Relaxed surfaces of Hf2N3La (P63mc)

Miller indices refer to the conventional cell with roughly a = 3.2 Å, c = 17.4 Å. A slab's termination, or an adsorbate's site, needn't be the most stable one. Unless it was free, the lattice is the bulk crystal's, which may come from another functional.

A (10-10) slab (16 Hf, 8 La and 24 N atoms), relaxed in r2SCAN:
48
Lattice="3.2669 0 0 0 17.3368 0 0 0 29.7862" pbc="T T F"
Hf 0 17.279 8.136
N 1.633 15.977 8.689
N 1.633 1.367 8.766
La 0 14.276 9.651
Hf 0 2.494 9.801
N 1.633 3.776 10.481
Hf 1.633 17.224 10.713
N 1.633 12.574 10.829
La 0 5.653 11.35
N 0 1.412 11.594
N 0 16.009 11.622
Hf 0 11.508 11.795
N 1.633 7.396 12.432
Hf 1.633 2.774 12.49
N 1.633 10.181 12.678
La 1.633 14.426 12.677
N 0 3.915 13.329
Hf 0 8.569 13.268
Hf 0 0.006 13.508
N 0 12.534 13.56
N 1.633 1.493 14.319
La 1.633 5.71 14.293
Hf 1.633 11.369 14.541
N 1.633 16.19 14.59
Hf 0 2.701 15.245
N 0 7.521 15.196
N 0 10.161 15.467
La 0 14.379 15.493
N 1.633 3.866 16.227
Hf 1.633 8.674 16.278
N 1.633 12.583 16.457
Hf 1.633 17.237 16.518
N 0 1.513 17.108
La 0 5.758 17.109
Hf 0 11.442 17.296
N 0 16.064 17.354
Hf 1.633 2.84 17.991
N 1.633 7.341 18.164
N 1.633 10.081 18.193
La 1.633 14.321 18.436
N 0 3.905 18.957
Hf 0 8.556 19.073
N 0 12.445 19.305
Hf 1.633 11.162 19.985
La 1.633 5.607 20.135
N 0 10.036 21.021
N 0 7.308 21.098
Hf 1.633 8.61 21.65

A (10-10) slab with Hf2La4 beyond the crystal's formula (34 Hf, 20 La and 48 N atoms), relaxed in r2SCAN:
102
Lattice="3.2669 0 0 0 34.6736 0 0 0 28.8431" pbc="T T F"
La 0 14.143 7.665
La 0 31.361 7.664
N 1.633 12.609 8.824
N 1.633 29.822 8.777
Hf 1.633 8.821 8.949
Hf 1.633 0.013 9.059
Hf 1.633 17.272 9.079
La 0 6.023 9.224
La 0 23.257 9.407
N 0 33.437 9.623
N 0 1.469 9.738
N 0 16.03 9.7
N 0 18.731 9.727
Hf 0 11.499 9.752
Hf 0 28.791 9.829
N 1.633 24.707 10.497
N 1.633 7.439 10.555
La 1.633 31.742 10.56
Hf 1.633 2.585 10.749
N 1.633 10.126 10.706
La 1.633 14.388 10.684
Hf 1.633 19.891 10.692
N 1.633 27.49 10.703
Hf 0 25.93 11.424
N 0 21.131 11.514
N 0 3.812 11.59
Hf 0 8.651 11.602
N 0 29.861 11.589
N 0 12.515 11.654
Hf 0 17.267 11.707
Hf 0 34.633 11.682
La 1.633 5.668 12.305
La 1.633 22.954 12.333
N 1.633 18.767 12.543
N 1.633 1.44 12.565
Hf 1.633 11.316 12.556
Hf 1.633 28.677 12.562
N 1.633 33.418 12.608
N 1.633 16.08 12.694
N 0 24.775 13.321
N 0 7.36 13.415
Hf 0 20.042 13.445
N 0 27.454 13.45
Hf 0 2.69 13.525
N 0 10.073 13.508
La 0 31.714 13.502
La 0 14.347 13.601
Hf 1.633 25.967 14.302
N 1.633 3.853 14.395
Hf 1.633 8.592 14.368
N 1.633 21.185 14.367
N 1.633 29.878 14.441
N 1.633 12.492 14.48
Hf 1.633 17.273 14.534
Hf 1.633 34.621 14.48
La 0 5.674 15.327
N 0 18.771 15.343
La 0 23.052 15.259
Hf 0 28.717 15.342
N 0 1.421 15.373
Hf 0 11.343 15.366
N 0 33.382 15.424
N 0 16.094 15.528
N 1.633 7.389 16.223
Hf 1.633 20.005 16.226
N 1.633 24.768 16.164
Hf 1.633 2.649 16.337
N 1.633 10.078 16.308
N 1.633 27.462 16.266
La 1.633 14.268 16.526
La 1.633 31.681 16.518
Hf 0 25.976 17.114
N 0 3.842 17.248
Hf 0 8.584 17.18
N 0 21.192 17.192
Hf 0 34.656 17.249
N 0 12.441 17.32
N 0 29.833 17.26
Hf 0 17.252 17.416
Hf 1.633 11.211 18.138
N 1.633 18.827 18.097
Hf 1.633 28.594 18.101
N 1.633 1.444 18.172
La 1.633 5.714 18.239
La 1.633 23.076 18.209
N 1.633 16.045 18.35
N 1.633 33.429 18.286
Hf 0 20.136 18.962
Hf 0 2.814 19.141
N 0 10.072 19.133
N 0 27.462 19.088
N 0 7.37 19.21
N 0 24.757 19.156
La 0 14.601 19.449
La 0 31.984 19.597
Hf 1.633 25.998 19.744
Hf 1.633 8.62 19.805
Hf 1.633 0.119 19.904
N 1.633 21.171 20.007
N 1.633 3.911 20.08
La 0 22.708 21.119
La 0 5.456 21.229

A (10-10) slab with Hf2La4N2 beyond the crystal's formula (14 Hf, 10 La and 20 N atoms), relaxed in r2SCAN:
44
Lattice="3.2669 0 0 0 17.3368 0 0 0 27.9" pbc="T T F"
La 1.633 6.892 7.162
N 0 7.924 8.554
La 0 14.111 8.611
Hf 1.633 8.746 9.76
N 1.633 12.59 9.768
Hf 1.633 17.162 10.047
La 0 5.785 10.208
N 0 1.27 10.696
Hf 0 11.454 10.67
N 0 15.915 10.686
N 1.633 7.38 11.393
N 1.633 10.09 11.623
Hf 1.633 2.392 11.701
La 1.633 14.307 11.692
N 0 3.692 12.418
Hf 0 8.589 12.445
N 0 12.458 12.615
Hf 0 17.14 12.688
La 1.633 5.554 13.182
Hf 1.633 11.276 13.448
N 1.633 1.318 13.529
N 1.633 15.954 13.69
N 0 7.286 14.21
N 0 9.986 14.371
Hf 0 2.608 14.452
La 0 14.222 14.718
Hf 1.633 8.472 15.212
N 1.633 3.79 15.285
N 1.633 12.36 15.482
Hf 1.633 17.258 15.455
La 0 5.639 16.208
Hf 0 11.06 16.199
N 0 1.422 16.277
N 0 16.049 16.507
Hf 1.633 2.785 17.231
N 1.633 7.246 17.214
N 1.633 9.939 17.204
La 1.633 14.454 17.692
Hf 0 8.493 17.853
Hf 0 0.077 18.14
N 0 3.921 18.132
La 1.633 5.443 19.289
N 1.633 16.592 19.346
La 0 15.56 20.738

A (10-10) slab with Hf2La2 beyond the crystal's formula (18 Hf, 10 La and 24 N atoms), relaxed in r2SCAN:
52
Lattice="3.2669 0 0 0 17.3368 0 0 0 28.8431" pbc="T T F"
La 0 14.154 7.631
N 1.633 12.601 8.773
Hf 1.633 8.803 8.925
Hf 1.633 17.308 9.073
La 0 6.005 9.206
Hf 0 11.496 9.702
N 0 16.059 9.667
N 0 1.428 9.75
N 1.633 7.424 10.536
La 1.633 14.392 10.624
N 1.633 10.115 10.664
Hf 1.633 2.549 10.754
N 0 3.78 11.592
Hf 0 8.641 11.577
N 0 12.509 11.601
Hf 0 17.26 11.699
La 1.633 5.651 12.285
Hf 1.633 11.309 12.504
N 1.633 1.415 12.577
N 1.633 16.059 12.647
N 0 7.353 13.39
Hf 0 2.673 13.528
N 0 10.073 13.465
La 0 14.336 13.533
Hf 1.633 8.59 14.342
N 1.633 3.841 14.391
N 1.633 12.51 14.452
Hf 1.633 17.259 14.501
La 0 5.668 15.31
Hf 0 11.341 15.315
N 0 1.404 15.378
N 0 16.021 15.453
N 1.633 7.391 16.196
Hf 1.633 2.641 16.339
N 1.633 10.083 16.266
La 1.633 14.319 16.558
Hf 0 8.592 17.145
N 0 3.841 17.242
N 0 12.448 17.251
Hf 0 17.309 17.266
Hf 1.633 11.218 18.089
N 1.633 1.447 18.179
La 1.633 5.724 18.219
N 1.633 16.093 18.307
Hf 0 2.828 19.141
N 0 10.096 19.093
N 0 7.391 19.176
La 0 14.673 19.637
Hf 1.633 8.64 19.77
Hf 1.633 0.134 19.918
N 1.633 3.932 20.07
La 0 5.485 21.212

A (10-10) slab with Hf2La5N beyond the crystal's formula (32 Hf, 20 La and 46 N atoms), relaxed in r2SCAN:
98
Lattice="6.5339 0 0 0 17.3368 0 0 0 28.8431" pbc="T T F"
La 0.157 14.182 7.645
La 3.11 14.182 7.645
N 1.633 12.501 8.839
Hf 1.633 17.301 9.056
Hf 4.9 17.328 9.056
La 3.27 5.975 9.415
La 6.53 5.975 9.415
N 3.269 1.423 9.709
N 6.531 1.423 9.709
N 3.272 16.057 9.659
N 6.529 16.057 9.659
Hf 0.082 11.418 9.923
Hf 3.185 11.418 9.923
N 1.633 7.384 10.527
N 4.9 7.387 10.535
La 4.9 14.413 10.584
Hf 1.633 2.576 10.685
Hf 4.9 2.586 10.691
N 1.633 10.181 10.714
N 4.9 10.205 10.676
La 1.633 14.397 10.653
N 3.268 3.809 11.518
N 6.533 3.809 11.518
Hf 3.273 8.605 11.48
Hf 6.528 8.605 11.48
N 0.008 12.516 11.652
N 3.258 12.516 11.652
Hf 0.001 17.282 11.68
Hf 3.266 17.282 11.68
La 1.633 5.608 12.347
La 4.9 5.614 12.352
N 1.633 1.44 12.526
N 4.9 1.435 12.532
Hf 4.9 11.334 12.61
N 4.9 16.073 12.641
Hf 1.633 11.346 12.657
N 1.633 16.09 12.658
Hf 3.27 2.698 13.444
Hf 6.531 2.698 13.444
N 0 7.426 13.354
N 3.267 7.426 13.354
N 3.268 10.105 13.503
N 6.532 10.105 13.503
La 3.268 14.371 13.561
La 6.533 14.371 13.561
Hf 1.633 8.619 14.326
Hf 4.9 8.621 14.33
N 4.9 3.846 14.371
N 1.633 3.853 14.355
N 1.633 12.522 14.488
N 4.9 12.515 14.472
Hf 1.633 17.287 14.517
Hf 4.9 17.29 14.513
N 3.268 1.436 15.341
N 6.532 1.436 15.341
La 3.268 5.703 15.282
La 6.533 5.703 15.282
Hf 3.27 11.366 15.399
Hf 6.531 11.366 15.399
N 0 16.095 15.489
N 3.267 16.095 15.489
Hf 1.633 2.678 16.186
Hf 4.9 2.666 16.233
N 1.633 7.421 16.185
N 4.9 7.405 16.202
N 1.633 10.109 16.317
N 4.9 10.104 16.311
La 1.633 14.276 16.496
La 4.9 14.282 16.491
N 0.008 3.847 17.191
N 3.258 3.847 17.191
Hf 0.001 8.614 17.163
Hf 3.266 8.614 17.163
N 3.268 12.477 17.325
N 6.533 12.477 17.325
Hf 3.273 17.273 17.363
Hf 6.528 17.273 17.363
N 1.633 1.513 18.129
N 4.9 1.537 18.167
La 1.633 5.728 18.19
Hf 1.633 11.244 18.158
Hf 4.9 11.255 18.152
La 4.9 5.744 18.259
N 1.633 16.052 18.316
N 4.9 16.055 18.308
Hf 0.082 2.75 18.92
Hf 3.185 2.75 18.92
N 3.269 10.091 19.135
N 6.531 10.091 19.135
N 3.272 7.388 19.185
N 6.529 7.388 19.185
La 3.27 14.643 19.428
La 6.53 14.643 19.428
Hf 1.633 8.633 19.787
Hf 4.9 8.66 19.787
N 1.633 3.833 20.004
La 0.157 5.514 21.199
La 3.11 5.514 21.199
